Relaxed surfaces of CsTe4Zr12Ge12Sb8 (Cmmm)

Miller indices refer to the conventional cell with roughly a = 5.4 Å, b = 60.2 Å, c = 5.4 Å. A slab's termination, or an adsorbate's site, needn't be the most stable one. Unless it was free, the lattice is the bulk crystal's, which may come from another functional.

A (010) slab (2 Cs, 24 Ge, 16 Sb, 8 Te and 24 Zr atoms), relaxed in r2SCAN+rVV10:
74
Lattice="7.5857 0 0 -0.008 7.5857 0 0 0 46.4495" pbc="T T F"
Cs 0 0 8.464
Te 1.894 1.896 11.074
Te 5.688 1.896 11.073
Te 1.89 5.69 11.073
Te 5.684 5.69 11.074
Zr 3.793 0 12.406
Zr -0.004 3.793 12.406
Zr 3.789 3.793 12.406
Zr 0 0 12.452
Ge 3.791 1.897 14.55
Ge 1.893 3.793 14.55
Ge 5.685 3.793 14.55
Ge 3.787 5.689 14.55
Ge 1.902 0 14.56
Ge 5.684 0 14.56
Ge -0.002 1.902 14.56
Ge -0.006 5.684 14.56
Zr 1.896 1.898 16.704
Zr 5.686 1.898 16.704
Zr 1.892 5.688 16.704
Zr 5.682 5.688 16.704
Sb 0 0 17.927
Sb 3.793 0 17.93
Sb -0.004 3.793 17.93
Sb 3.789 3.793 17.93
Sb 1.894 1.896 19.838
Sb 5.688 1.896 19.838
Sb 1.89 5.69 19.838
Sb 5.684 5.69 19.838
Zr 0 0 21.058
Zr 3.793 0 21.058
Zr -0.004 3.793 21.058
Zr 3.789 3.793 21.057
Ge 1.896 0 23.225
Ge 5.689 0 23.225
Ge -0.002 1.896 23.225
Ge 3.791 1.896 23.225
Ge 1.892 3.793 23.225
Ge 5.685 3.793 23.225
Ge -0.006 5.689 23.225
Ge 3.787 5.689 23.225
Zr 1.894 1.896 25.392
Zr 5.687 1.896 25.392
Zr 1.89 5.689 25.392
Zr 5.683 5.689 25.392
Sb 0 0 26.612
Sb 3.793 0 26.612
Sb -0.004 3.793 26.612
Sb 3.789 3.793 26.612
Sb 1.894 1.896 28.52
Sb 5.687 1.896 28.52
Sb 1.89 5.689 28.52
Sb 5.683 5.689 28.522
Zr 0.001 0.001 29.745
Zr 3.792 0.001 29.745
Zr -0.003 3.792 29.745
Zr 3.788 3.792 29.745
Ge 1.896 0 31.9
Ge 5.689 0.005 31.89
Ge -0.002 1.896 31.9
Ge 3.791 1.896 31.9
Ge 1.892 3.793 31.9
Ge 5.685 3.787 31.89
Ge -0.001 5.689 31.89
Ge 3.781 5.689 31.89
Zr 1.894 1.896 34.043
Zr 5.687 1.896 34.043
Zr 1.89 5.689 34.043
Zr 5.683 5.689 33.997
Te 3.789 3.793 35.376
Te 7.581 3.794 35.376
Te 3.786 7.585 35.376
Te 7.577 7.585 35.376
Cs 5.683 5.689 37.985

A (171) slab (3 Cs, 36 Ge, 24 Sb, 12 Te and 36 Zr atoms), relaxed in r2SCAN+rVV10 with the first 49 atoms held:
111
Lattice="7.5857 0 0 -1.9104 32.8695 0 0 0 26.8929" pbc="T T F"
Ge 1.882 10.422 11.332
Ge 5.68 10.422 11.332
Ge 1.88 19.881 11.362
Ge 5.673 19.881 11.362
Ge 1.876 29.342 11.39
Ge 5.669 29.34 11.395
Te 1.886 6.468 11.66
Te 5.679 6.468 11.66
Sb 1.882 16.026 11.733
Sb 5.675 16.027 11.733
Sb 1.878 25.486 11.763
Sb 5.671 25.485 11.763
Cs -0.008 3.064 12.23
Sb -0.012 13.512 12.696
Sb 3.781 13.511 12.696
Sb -0.016 22.97 12.726
Sb 3.777 22.97 12.726
Te -0.02 32.528 12.8
Te 3.773 32.528 12.8
Ge -0.01 9.657 13.064
Ge 3.783 9.655 13.069
Ge -0.014 19.115 13.097
Ge 3.779 19.115 13.097
Ge -0.021 28.575 13.127
Ge 3.778 28.575 13.127
Zr -0.008 6.945 13.943
Zr 3.785 6.921 13.933
Zr 1.886 11.617 13.933
Zr 5.679 11.618 13.933
Zr -0.012 16.367 13.957
Zr 3.781 16.367 13.957
Zr 1.882 21.098 13.972
Zr 5.675 21.098 13.972
Zr -0.016 25.847 13.996
Zr 3.777 25.847 13.996
Zr 1.878 30.52 13.986
Zr 5.671 30.544 13.996
Ge 1.891 8.89 14.802
Ge 5.679 8.89 14.802
Ge 1.884 18.35 14.832
Ge 5.677 18.35 14.832
Ge 1.881 27.808 14.865
Ge 5.673 27.81 14.86
Te 1.89 4.936 15.13
Te 5.683 4.937 15.13
Sb 1.886 14.495 15.203
Sb 5.679 14.495 15.203
Sb 1.882 23.953 15.233
Sb 5.675 23.954 15.233
Te 5.634 7.991 8.302
Cs 3.967 4.208 8.722
Te 5.714 0.935 9.251
Te 1.891 0.985 9.296
Sb -0.009 15.231 9.307
Sb 3.78 15.23 9.308
Sb -0.017 24.687 9.345
Sb 3.78 24.686 9.345
Ge -0.018 11.114 9.725
Ge 3.787 11.124 9.736
Ge -0.016 20.557 9.699
Ge 3.777 20.557 9.699
Ge -0.018 29.981 9.7
Ge 3.773 29.979 9.702
Zr -0.118 8.464 10.49
Zr 3.874 8.479 10.505
Zr 1.883 13.164 10.485
Zr 5.678 13.172 10.481
Zr -0.014 17.939 10.547
Zr 3.777 17.939 10.547
Zr 1.881 22.625 10.52
Zr 5.673 22.624 10.521
Zr 1.881 32.096 10.542
Zr 5.682 32.061 10.526
Zr -0.017 27.393 10.585
Zr 3.774 27.392 10.585
Cs 3.938 1.496 15.919
Sb 0.007 11.949 16.249
Sb 3.766 11.951 16.251
Sb -0.014 21.401 16.314
Sb 3.778 21.401 16.314
Te -0.014 30.948 16.355
Te 3.78 30.934 16.354
Ge -0.003 8.09 16.587
Ge 3.779 8.104 16.576
Ge -0.012 17.501 16.635
Ge 3.78 17.501 16.635
Ge -0.014 26.96 16.666
Ge 3.778 26.961 16.667
Zr -0.147 5.47 17.329
Zr 3.909 5.506 17.338
Zr 1.879 28.911 17.307
Zr 5.678 28.908 17.307
Zr 1.884 10.006 17.393
Zr 5.682 10.082 17.353
Zr -0.012 14.783 17.429
Zr 3.783 14.784 17.428
Zr 1.883 19.457 17.42
Zr 5.676 19.46 17.419
Zr -0.014 24.259 17.464
Zr 3.779 24.259 17.464
Ge 5.682 7.467 18.228
Ge 1.878 7.365 18.305
Ge 1.884 16.845 18.281
Ge 5.678 16.848 18.279
Ge 1.881 26.379 18.309
Ge 5.675 26.378 18.307
Sb 1.89 12.724 18.637
Te 5.639 3.7 18.735
Sb 5.679 12.753 18.654
Sb 1.886 22.209 18.662
Sb 5.679 22.21 18.663

A (041) slab (3 Cs, 36 Ge, 24 Sb, 12 Te and 36 Zr atoms), relaxed in r2SCAN+rVV10:
111
Lattice="5.3611 0 0 -2.6805 31.9278 0 0 0 30.8737" pbc="T T F"
Sb 2.681 19.299 8.292
Zr 0 20.312 8.373
Sb 0 10.276 8.681
Zr 2.681 11.292 8.733
Ge -1.296 22.812 8.794
Ge 1.296 22.812 8.794
Te 2.681 26.409 8.829
Te 2.681 1.319 8.97
Sb 0 17.092 9.114
Ge 1.377 13.8 9.157
Ge 3.985 13.8 9.157
Zr 0 2.438 9.295
Zr 0 25.212 9.367
Ge 1.355 4.79 9.544
Ge 4.006 4.79 9.544
Sb 2.681 8.132 9.519
Zr 2.681 16.255 9.668
Zr 0 7.247 10.069
Cs 2.681 30.117 10.171
Zr 2.681 21.133 10.67
Zr 0 12.113 11.044
Sb 0 19.995 11.147
Ge -1.338 23.622 11.281
Ge 1.338 23.622 11.281
Te 0 27.384 11.375
Zr 2.681 3.143 11.512
Sb 2.681 10.975 11.513
Ge 1.347 14.607 11.628
Ge 4.014 14.607 11.628
Sb 2.681 18.249 11.761
Zr 2.681 26.107 11.777
Te 0 1.803 12.026
Ge 1.325 5.596 12.022
Ge 4.036 5.596 12.022
Zr 0 17.087 12.131
Sb 0 9.234 12.15
Zr 2.681 8.07 12.534
Zr 0 22.05 13.271
Zr 2.681 13.022 13.642
Sb 2.681 20.921 13.665
Ge -1.334 24.546 13.804
Ge 1.334 24.546 13.804
Te 2.681 28.281 13.849
Zr 0 4.044 14.049
Sb 0 11.915 14.033
Ge 1.336 15.519 14.179
Ge 4.025 15.519 14.179
Sb 0 19.091 14.319
Zr 0 27.023 14.327
Te 2.681 2.75 14.47
Ge 1.347 6.493 14.557
Ge 4.014 6.493 14.557
Sb 2.681 10.092 14.698
Zr 2.681 17.993 14.697
Zr 0 8.959 15.088
Cs 0 0 15.437
Zr 2.681 22.969 15.786
Zr 0 13.935 16.177
Sb 0 21.836 16.175
Ge -1.333 25.434 16.317
Ge 1.333 25.434 16.317
Te 0 29.178 16.403
Zr 2.681 4.905 16.547
Sb 2.681 12.836 16.555
Ge -1.344 16.409 16.694
Ge 1.344 16.409 16.694
Sb 2.681 20.012 16.84
Zr 2.681 27.883 16.825
Te 0 3.647 17.025
Ge 1.347 7.381 17.069
Ge 4.015 7.381 17.069
Sb 0 11.007 17.209
Zr 0 18.906 17.231
Zr 2.681 9.878 17.602
Zr 0 23.858 18.34
Zr 2.681 14.841 18.742
Sb 2.681 22.694 18.724
Te 2.681 30.125 18.847
Ge -1.356 26.331 18.852
Ge 1.356 26.331 18.852
Zr 0 5.82 19.097
Sb 0 13.679 19.113
Ge -1.334 17.321 19.246
Ge 1.334 17.321 19.246
Sb 0 20.953 19.361
Zr 0 28.785 19.362
Te 2.681 4.544 19.498
Ge 1.343 8.306 19.593
Ge 4.019 8.306 19.593
Sb 2.681 11.933 19.727
Zr 2.681 19.815 19.83
Zr 0 10.795 20.204
Cs 0 1.811 20.703
Zr 2.681 24.681 20.805
Zr 0 15.673 21.205
Ge -1.326 27.137 21.329
Ge 1.326 27.137 21.329
Sb 0 23.796 21.355
Zr 2.681 6.715 21.507
Zr 2.681 29.49 21.579
Ge -1.304 18.128 21.717
Ge 1.304 18.128 21.717
Sb 2.681 14.836 21.759
Te 0 30.608 21.904
Te 0 5.519 22.044
Ge 1.385 9.116 22.08
Ge 3.977 9.116 22.08
Zr 0 20.635 22.141
Sb 2.681 21.652 22.192
Zr 2.681 11.616 22.501
Sb 0 12.629 22.582

A (110) slab (4 Cs, 48 Ge, 32 Sb, 16 Te and 48 Zr atoms), relaxed in r2SCAN+rVV10 with the first 60 atoms held:
148
Lattice="10.7335 0 0 0 30.1888 0 0 0 27.0598" pbc="T T F"
Zr 2.683 8.956 11.616
Zr 8.05 8.956 11.616
Ge 1.344 24.202 11.631
Ge 4.023 24.202 11.631
Ge 6.71 24.202 11.631
Ge 9.39 24.202 11.631
Sb 0 10.183 11.725
Sb 5.367 10.183 11.725
Sb 2.683 12.088 11.895
Sb 8.05 12.088 11.895
Zr 0 13.293 12.002
Zr 5.367 13.293 12.002
Zr 2.683 17.61 12.387
Zr 8.05 17.61 12.387
Sb 0 18.815 12.495
Sb 5.367 18.815 12.495
Sb 2.683 20.719 12.665
Sb 8.05 20.719 12.665
Ge 1.344 6.7 12.762
Ge 4.023 6.7 12.762
Ge 6.71 6.7 12.762
Ge 9.39 6.7 12.762
Zr 0 21.947 12.774
Zr 5.367 21.947 12.774
Zr 2.683 26.227 13.156
Zr 8.05 26.227 13.156
Te 0 27.554 13.274
Te 5.367 27.554 13.274
Ge 1.342 15.332 13.53
Ge 4.025 15.332 13.53
Ge 6.708 15.332 13.53
Ge 9.392 15.332 13.53
Te 0 3.111 13.786
Te 5.367 3.111 13.786
Zr 2.683 4.438 13.904
Zr 8.05 4.438 13.904
Zr 0 8.717 14.286
Zr 5.367 8.717 14.286
Ge 1.344 23.964 14.298
Ge 4.023 23.964 14.298
Ge 6.71 23.964 14.298
Ge 9.39 23.964 14.298
Sb 2.683 9.946 14.395
Sb 8.05 9.946 14.395
Sb 0 11.85 14.565
Sb 5.367 11.85 14.565
Zr 2.683 13.055 14.672
Zr 8.05 13.055 14.672
Zr 0 17.372 15.057
Zr 5.367 17.372 15.057
Sb 2.683 18.577 15.165
Sb 8.05 18.577 15.165
Sb 0 20.481 15.335
Sb 5.367 20.481 15.335
Ge 1.344 6.463 15.429
Ge 4.023 6.463 15.429
Ge 6.71 6.463 15.429
Ge 9.39 6.463 15.429
Zr 2.683 21.709 15.444
Zr 8.05 21.709 15.444
Te 0 3.997 8.22
Te 5.367 3.996 8.22
Sb 2.683 10.151 8.778
Sb 8.05 10.151 8.778
Ge 2.685 16.309 8.767
Ge 8.048 16.309 8.767
Zr 2.683 4.897 8.903
Zr 8.05 4.897 8.903
Zr 0 9.235 9.094
Zr 5.367 9.235 9.094
Sb 0 12.442 9.08
Sb 5.367 12.441 9.08
Ge 1.339 24.39 9.084
Ge 4.027 24.392 9.083
Ge 6.706 24.392 9.083
Ge 9.394 24.39 9.084
Zr 2.684 13.497 9.417
Zr 8.05 13.497 9.417
Sb 0 21.68 9.387
Sb 5.367 21.688 9.374
Sb 2.682 18.917 9.635
Sb 8.052 18.917 9.635
Zr 0 17.745 9.884
Zr 5.367 17.747 9.883
Ge 1.353 6.955 10.067
Ge 4.014 6.955 10.068
Ge 6.72 6.955 10.068
Ge 9.38 6.955 10.067
Zr 2.683 22.175 10.16
Zr 8.05 22.175 10.16
Zr 0 26.351 10.525
Zr 5.367 26.351 10.525
Te 2.683 27.709 10.499
Te 8.05 27.709 10.499
Cs 0 0.448 10.68
Cs 5.367 0.445 10.689
Ge 1.308 15.534 10.903
Ge 4.059 15.535 10.903
Ge 6.675 15.535 10.903
Ge 9.425 15.534 10.903
Te 2.683 3.272 11.185
Te 8.05 3.272 11.185
Zr 0 4.694 11.268
Zr 5.367 4.694 11.268
Zr 0 25.971 15.792
Zr 5.367 25.971 15.792
Te 2.683 27.392 15.875
Te 8.05 27.392 15.875
Ge 1.308 15.13 16.157
Ge 4.058 15.131 16.157
Ge 6.675 15.131 16.157
Ge 9.425 15.13 16.157
Cs 0 0.031 16.371
Cs 5.367 0.028 16.379
Zr 0 4.313 16.535
Zr 5.367 4.314 16.535
Te 2.684 2.955 16.561
Te 8.05 2.955 16.561
Zr 2.684 8.49 16.9
Zr 8.05 8.49 16.9
Ge 1.353 23.71 16.992
Ge 4.014 23.71 16.992
Ge 6.72 23.71 16.992
Ge 9.381 23.71 16.992
Zr 0 12.918 17.177
Zr 5.367 12.919 17.176
Sb 2.685 11.748 17.424
Sb 8.049 11.748 17.424
Zr 2.683 17.168 17.643
Zr 8.05 17.168 17.643
Sb 0 8.977 17.686
Sb 5.367 8.985 17.672
Ge 1.339 6.272 17.976
Ge 4.027 6.275 17.976
Ge 6.706 6.275 17.976
Ge 9.394 6.272 17.976
Sb 0 18.224 17.98
Sb 5.367 18.223 17.98
Zr 0 21.429 17.966
Zr 5.367 21.43 17.965
Zr 2.683 25.768 18.157
Zr 8.05 25.768 18.157
Ge 2.682 14.356 18.293
Ge 8.052 14.356 18.293
Sb 2.684 20.514 18.282
Sb 8.05 20.514 18.282
Te 0 26.668 18.84
Te 5.367 26.668 18.84

A (130) slab (2 Cs, 24 Ge, 16 Sb, 8 Te and 24 Zr atoms), relaxed in r2SCAN+rVV10 with the first 24 atoms held:
74
Lattice="5.3667 0 0 0 31.1263 0 0 0 27.5184" pbc="T T F"
Te 2.683 5.557 11.915
Zr 2.683 15.893 11.904
Zr 0 6.869 12.266
Zr 2.683 29.13 12.67
Zr 0 20.081 13.024
Te 0 30.417 13.014
Sb 2.683 21.249 13.337
Zr 2.683 10.994 13.369
Ge 1.344 26.706 13.407
Ge 4.023 26.706 13.407
Sb 0 12.185 13.688
Ge 1.342 17.641 13.759
Ge 4.025 17.641 13.759
Sb 0 23.096 13.831
Ge 1.344 8.576 14.112
Ge 4.023 8.576 14.112
Zr 2.683 24.287 14.149
Sb 2.683 14.032 14.182
Te 0 4.864 14.504
Zr 0 15.201 14.494
Zr 2.683 6.151 14.849
Zr 0 28.412 15.253
Zr 2.683 19.388 15.614
Te 2.683 29.725 15.604
Sb 0 13.404 8.176
Zr 2.683 12.46 8.383
Sb 2.683 15.716 8.85
Ge 1.378 9.946 8.991
Ge 3.989 9.946 8.991
Te 0 6.345 9.327
Zr 0 16.47 9.47
Zr 2.683 7.582 9.749
Te 2.683 30.656 9.944
Zr 0 29.559 10.356
Sb 0 21.727 10.468
Zr 2.683 20.743 10.59
Zr 0 11.754 10.735
Cs 0 2.743 10.865
Ge 1.368 27.273 10.875
Ge 3.999 27.273 10.875
Sb 2.683 12.875 11.124
Ge 1.339 18.325 11.142
Ge 4.027 18.325 11.142
Sb 2.683 23.94 11.171
Ge 1.339 9.306 11.513
Ge 4.027 9.306 11.513
Sb 0 14.705 11.638
Zr 0 24.887 11.62
Zr 0 10.379 15.886
Sb 0 20.568 15.939
Ge 1.344 25.982 16.011
Ge 4.023 25.982 16.011
Sb 2.683 11.48 16.322
Ge 1.339 16.993 16.293
Ge 4.028 16.993 16.293
Sb 2.683 22.387 16.438
Cs 0 1.415 16.645
Ge 1.347 8.01 16.652
Ge 4.02 8.01 16.652
Zr 0 23.539 16.794
Zr 2.683 14.564 17.011
Zr 0 5.706 17.166
Te 2.683 4.609 17.567
Sb 0 13.828 17.581
Zr 2.683 27.725 17.763
Zr 0 18.715 18.211
Te 0 28.956 18.189
Ge 1.376 25.366 18.526
Ge 3.991 25.366 18.526
Sb 2.683 19.741 18.594
Ge 1.359 16.333 18.754
Ge 4.008 16.333 18.754
Zr 2.683 22.905 19.173
Sb 0 21.862 19.292

A (150) slab (3 Cs, 36 Ge, 24 Sb, 12 Te and 36 Zr atoms), relaxed in r2SCAN+rVV10 with the first 51 atoms held:
111
Lattice="5.3667 0 0 0 32.9213 0 0 0 31.4835" pbc="T T F"
Zr 2.683 21.574 12.411
Zr 0 2.672 12.79
Sb 2.683 29.476 12.998
Zr 2.683 16.506 13.087
Ge 1.344 0.184 13.151
Ge 4.023 0.184 13.151
Te 0 10.274 13.244
Te 2.683 3.913 13.343
Ge 1.344 14.001 13.44
Ge 4.023 14.001 13.44
Zr 0 30.602 13.5
Sb 0 17.632 13.589
Zr 2.683 11.49 13.786
Zr 0 25.534 14.176
Sb 2.683 19.379 14.367
Cs 0 6.548 14.518
Ge 1.342 23.008 14.518
Ge 4.025 23.008 14.518
Sb 2.683 26.638 14.668
Zr 0 20.483 14.859
Zr 2.683 1.605 15.249
Sb 0 28.385 15.447
Zr 0 15.415 15.535
Ge 1.344 32.016 15.596
Ge 4.023 32.016 15.596
Te 2.683 9.182 15.692
Te 0 2.822 15.792
Ge 1.344 12.911 15.884
Ge 4.023 12.911 15.884
Zr 2.683 29.511 15.948
Sb 2.683 16.541 16.037
Zr 0 10.423 16.245
Zr 2.683 24.442 16.624
Sb 0 18.287 16.815
Ge 1.342 21.917 16.966
Ge 4.025 21.917 16.966
Sb 0 25.547 17.116
Zr 2.683 19.392 17.308
Zr 0 0.49 17.687
Sb 2.683 27.293 17.895
Zr 2.683 14.323 17.983
Ge 1.344 30.923 18.047
Ge 4.023 30.923 18.047
Te 0 8.091 18.14
Te 2.683 1.731 18.24
Ge 1.344 11.818 18.336
Ge 4.023 11.818 18.336
Zr 0 28.419 18.397
Sb 0 15.449 18.485
Zr 2.683 9.308 18.683
Zr 0 23.351 19.072
Te 0 12.491 8.348
Zr 2.683 18.647 8.368
Sb 0 19.664 8.354
Ge 1.387 16.116 8.578
Ge 3.98 16.116 8.578
Zr 2.683 13.673 8.968
Sb 2.683 21.782 9.399
Zr 0 27.647 9.44
Sb 2.683 28.672 9.459
Cs 0 8.732 9.646
Ge 1.307 25.109 9.657
Ge 4.059 25.109 9.657
Zr 0 22.614 9.979
Te 0 4.696 10.37
Sb 0 30.753 10.481
Zr 2.683 3.533 10.586
Zr 0 17.649 10.585
Ge 1.331 1.169 10.718
Ge 4.036 1.169 10.718
Te 2.683 11.348 10.814
Ge 1.341 15.109 10.99
Ge 4.026 15.109 10.99
Zr 2.683 31.606 11.076
Sb 2.683 18.753 11.154
Zr 0 12.598 11.313
Zr 2.683 26.656 11.673
Sb 0 20.447 11.907
Ge 1.338 24.108 12.053
Ge 4.029 24.108 12.053
Sb 0 27.768 12.232
Sb 2.683 17.156 19.253
Ge 1.345 20.818 19.429
Ge 4.022 20.818 19.429
Cs 0 4.378 19.65
Sb 2.683 24.478 19.575
Zr 0 18.269 19.811
Zr 2.683 32.353 20.189
Sb 0 26.172 20.328
Zr 0 13.326 20.407
Ge 1.345 29.811 20.49
Ge 4.022 29.811 20.49
Te 0 0.626 20.66
Ge 1.359 10.848 20.758
Ge 4.008 10.848 20.758
Zr 0 8.501 20.908
Zr 2.683 27.276 20.893
Sb 2.683 14.18 21.002
Te 2.683 7.347 21.108
Zr 2.683 22.31 21.502
Ge 1.377 19.817 21.825
Ge 3.99 19.817 21.825
Sb 0 16.251 22.021
Zr 2.683 17.279 22.046
Sb 0 23.145 22.084
Zr 0 31.244 22.523
Ge 1.299 28.794 22.903
Ge 4.067 28.794 22.903
Sb 2.683 25.253 23.11
Zr 0 26.267 23.12
Te 2.683 32.344 23.122

A (021) slab (2 Cs, 24 Ge, 16 Sb, 8 Te and 24 Zr atoms), relaxed in r2SCAN+rVV10 with the first 28 atoms held:
74
Lattice="5.3611 0 0 -2.6805 30.5447 0 0 0 26.5469" pbc="T T F"
Sb 0 11.948 11.225
Zr 2.681 26.368 11.377
Sb 2.681 10.066 11.561
Zr 0 8.852 11.778
Ge -1.34 15.508 11.953
Ge 1.34 15.508 11.953
Zr 0 22.164 12.128
Sb 2.681 20.95 12.344
Zr 2.681 4.622 12.533
Sb 0 19.068 12.68
Te 0 3.311 12.767
Zr 2.681 17.877 12.893
Ge -1.338 24.511 13.074
Ge 1.338 24.511 13.074
Ge 1.342 6.976 13.473
Ge 4.019 6.976 13.473
Zr 0 13.61 13.654
Te 2.681 28.177 13.78
Sb 2.681 12.42 13.867
Zr 0 26.865 14.014
Sb 0 10.537 14.203
Zr 2.681 9.324 14.419
Ge -1.34 15.98 14.594
Ge 1.34 15.98 14.594
Zr 2.681 22.635 14.769
Sb 0 21.421 14.986
Zr 0 5.12 15.17
Sb 2.681 19.539 15.322
Sb 2.681 11.569 8.324
Te 2.681 26.786 8.285
Ge 1.333 6.163 8.372
Ge 4.028 6.163 8.372
Sb 0 8.91 8.453
Zr 0 12.727 8.551
Zr 0 25.972 9.064
Zr 2.681 8.481 9.184
Ge -1.297 15.117 9.391
Ge 1.297 15.117 9.391
Sb 0 20.682 9.475
Zr 2.681 21.686 9.632
Zr 0 4.31 9.93
Te 2.681 2.952 9.995
Sb 2.681 18.489 9.978
Zr 0 17.445 10.304
Ge -1.33 24.021 10.404
Ge 1.33 24.021 10.404
Cs 0 0.042 10.473
Ge 1.345 6.54 10.903
Ge 4.016 6.54 10.903
Zr 2.681 13.122 10.931
Te 0 27.791 11.194
Te 2.681 3.696 15.352
Zr 0 18.366 15.616
Ge -1.335 24.948 15.643
Ge 1.335 24.948 15.643
Cs 0 0.901 16.074
Ge 1.351 7.466 16.143
Ge 4.01 7.466 16.143
Zr 2.681 14.042 16.243
Sb 0 12.999 16.569
Zr 2.681 27.178 16.616
Te 0 28.536 16.551
Zr 0 9.802 16.915
Sb 2.681 10.806 17.072
Ge -1.383 16.37 17.156
Ge 1.383 16.37 17.156
Zr 0 23.006 17.363
Zr 2.681 5.516 17.483
Zr 2.681 18.761 17.996
Sb 2.681 22.578 18.094
Sb 0 19.919 18.223
Ge -1.347 25.325 18.175
Ge 1.347 25.325 18.175
Te 0 4.702 18.262

A (130) slab (2 Cs, 24 Ge, 16 Sb, 8 Te and 24 Zr atoms), relaxed in r2SCAN+rVV10 with the first 30 atoms held:
74
Lattice="5.3667 0 0 0 31.1263 0 0 0 26.7277" pbc="T T F"
Sb 2.683 10.108 11.443
Cs 0 0 11.514
Ge 1.342 15.563 11.514
Ge 4.025 15.563 11.514
Sb 2.683 21.018 11.586
Ge 1.344 6.499 11.863
Ge 4.023 6.499 11.863
Sb 0 11.955 11.937
Zr 0 22.21 11.905
Zr 2.683 13.123 12.249
Te 2.683 2.787 12.26
Zr 0 4.099 12.611
Zr 2.683 26.36 13.015
Zr 0 17.311 13.369
Te 0 27.647 13.359
Zr 2.683 8.224 13.714
Sb 2.683 18.479 13.682
Ge 1.344 23.935 13.751
Ge 4.023 23.935 13.751
Sb 0 9.415 14.032
Ge 1.342 14.871 14.104
Ge 4.025 14.871 14.104
Sb 0 20.326 14.176
Ge 1.344 5.806 14.456
Ge 4.023 5.806 14.456
Sb 2.683 11.262 14.526
Zr 2.683 21.517 14.494
Te 0 2.094 14.849
Zr 0 12.431 14.839
Zr 2.683 3.381 15.193
Sb 2.683 19.787 8.249
Zr 0 18.61 8.36
Sb 0 10.602 8.553
Sb 0 22.425 8.603
Zr 2.683 9.592 8.71
Ge 1.335 25.178 8.741
Ge 4.032 25.178 8.741
Ge 1.302 16.168 8.999
Ge 4.065 16.168 8.999
Ge 1.376 7.127 9.348
Ge 3.99 7.127 9.348
Sb 2.683 12.792 9.278
Zr 2.683 22.803 9.354
Te 0 3.537 9.684
Zr 0 13.76 9.7
Zr 2.683 4.767 10.096
Zr 0 26.897 10.447
Te 2.683 28.231 10.632
Zr 2.683 18.024 10.718
Zr 0 8.961 11.075
Sb 0 19.202 11.091
Ge 1.345 24.589 11.229
Ge 4.021 24.589 11.229
Zr 0 25.67 15.563
Zr 2.683 16.659 15.917
Te 2.683 27.085 15.889
Zr 0 7.63 16.245
Sb 0 17.666 16.33
Ge 1.353 23.241 16.366
Ge 4.014 23.241 16.366
Ge 1.374 14.254 16.617
Ge 3.992 14.254 16.617
Sb 2.683 8.57 16.694
Zr 0 20.845 16.936
Ge 1.362 5.24 16.997
Ge 4.005 5.24 16.997
Sb 2.683 19.82 17.011
Cs 0 29.756 17.019
Zr 2.683 11.782 17.261
Sb 0 10.762 17.355
Zr 0 2.948 17.508
Zr 2.683 25.08 17.848
Te 2.683 1.839 17.912
Te 0 25.848 18.688

A (001) slab (2 Cs, 24 Ge, 16 Sb, 8 Te and 24 Zr atoms), relaxed in r2SCAN+rVV10 with the first 31 atoms held:
74
Lattice="5.3611 0 0 -2.6805 30.0695 0 0 0 27.1155" pbc="T T F"
Cs 0 0 12.215
Te 2.681 2.885 12.215
Zr 0 4.243 12.215
Zr 2.681 8.513 12.215
Sb 0 9.746 12.215
Sb 2.681 11.658 12.215
Zr 0 12.867 12.215
Zr 2.681 17.202 12.215
Sb 0 18.411 12.215
Sb 2.681 20.324 12.215
Zr 0 21.556 12.215
Zr 2.681 25.826 12.215
Te 0 27.185 12.215
Ge 1.342 6.369 13.559
Ge 4.019 6.369 13.559
Ge -1.34 15.035 13.557
Ge 1.34 15.035 13.557
Ge -1.338 23.701 13.559
Ge 1.338 23.701 13.559
Te 0 2.884 14.898
Zr 2.681 4.217 14.898
Zr 0 8.513 14.898
Sb 2.681 9.746 14.898
Sb 0 11.658 14.898
Zr 2.681 12.867 14.898
Zr 0 17.202 14.898
Sb 2.681 18.411 14.898
Sb 0 20.323 14.898
Zr 2.681 21.556 14.898
Zr 0 25.853 14.898
Te 2.681 27.185 14.898
Ge 1.358 15.069 8.411
Ge 3.998 15.057 8.405
Ge 1.983 6.779 8.524
Sb -0.015 12.364 8.819
Te 2.681 26.729 9.211
Te 0.022 3.235 9.306
Sb 2.68 9.494 9.302
Sb 0.003 20.507 9.352
Zr -0.006 17.222 9.523
Sb 2.674 18.358 9.452
Zr 2.667 12.896 9.625
Zr 2.713 4.348 9.687
Zr 0.005 8.468 9.656
Zr 2.682 21.514 9.658
Zr 0 25.79 9.804
Ge -1.336 23.67 10.842
Ge 1.337 23.669 10.841
Ge 4.033 6.395 10.938
Ge -1.341 15.054 10.942
Ge 1.333 15.053 10.948
Ge 1.301 6.375 10.959
Ge 1.363 6.413 16.179
Ge 3.977 6.385 16.158
Ge -1.334 23.683 16.165
Ge 1.334 23.683 16.164
Ge 1.33 15.023 16.278
Ge 4.001 15.03 16.254
Zr 0.043 4.376 17.418
Zr -0.041 12.858 17.425
Zr 2.668 17.189 17.417
Zr 2.725 8.569 17.495
Zr 0 21.476 17.516
Zr 2.681 25.709 17.517
Cs -2.668 30.058 17.512
Te 0.001 27.079 17.679
Sb 2.629 11.854 17.794
Sb -0.01 18.274 17.78
Te 2.709 3.222 17.854
Sb 0.056 9.419 17.898
Sb 2.681 20.914 18.159
Ge 4.566 6.73 18.602
Ge -1.348 23.611 18.723
Ge 1.351 23.61 18.722
